Relaxed crystal structures

LaPt2Sn (P63/mmc), relaxed in r2SCAN:
{"group": "P6_3/mmc", "cell": {"a": 4.602, "c": 9.686}, "sites": [["La", "2c", "1/3", "2/3", 0.25], ["Pt", "4f", "1/3", "2/3", 0.5764], ["Sn", "2a", 0, 0, 0]]}

LaPt2Ge (Cmcm), relaxed in r2SCAN:
{"group": "Cmcm", "cell": {"a": 4.172, "b": 18.788, "c": 4.229}, "sites": [["La", "4c", 0, 0.101, 0.25], ["Pt", "4c", 0, 0.4546, 0.25], ["Pt", "4c", 0, 0.7512, 0.25], ["Ge", "4c", 0, 0.3234, 0.25]]}

AcPt2Si (Cmcm), relaxed in r2SCAN:
{"group": "Cmcm", "cell": {"a": 4.274, "b": 18.398, "c": 4.293}, "sites": [["Ac", "4c", 0, 0.1008, 0.25], ["Pt", "4c", 0, 0.448, 0.25], ["Pt", "4c", 0, 0.7518, 0.25], ["Si", "4c", 0, 0.3165, 0.25]]}

AcPt2Ge (Cmcm), relaxed in LDA:
{"group": "Cmcm", "cell": {"a": 4.236, "b": 18.512, "c": 4.245}, "sites": [["Ac", "4c", 0, 0.1005, 0.25], ["Pt", "4c", 0, 0.4544, 0.25], ["Pt", "4c", 0, 0.7516, 0.25], ["Ge", "4c", 0, 0.321, 0.25]]}

NdPt2Sn (P63/mmc), relaxed in LDA:
{"group": "P6_3/mmc", "cell": {"a": 4.527, "c": 9.12}, "sites": [["Nd", "2c", "1/3", "2/3", 0.25], ["Pt", "4f", "1/3", "2/3", 0.5865], ["Sn", "2a", 0, 0, 0]]}

AcPt2Ge (Cmcm), relaxed in r2SCAN:
{"group": "Cmcm", "cell": {"a": 4.317, "b": 18.662, "c": 4.342}, "sites": [["Ac", "4c", 0, 0.1012, 0.25], ["Pt", "4c", 0, 0.4539, 0.25], ["Pt", "4c", 0, 0.752, 0.25], ["Ge", "4c", 0, 0.3197, 0.25]]}
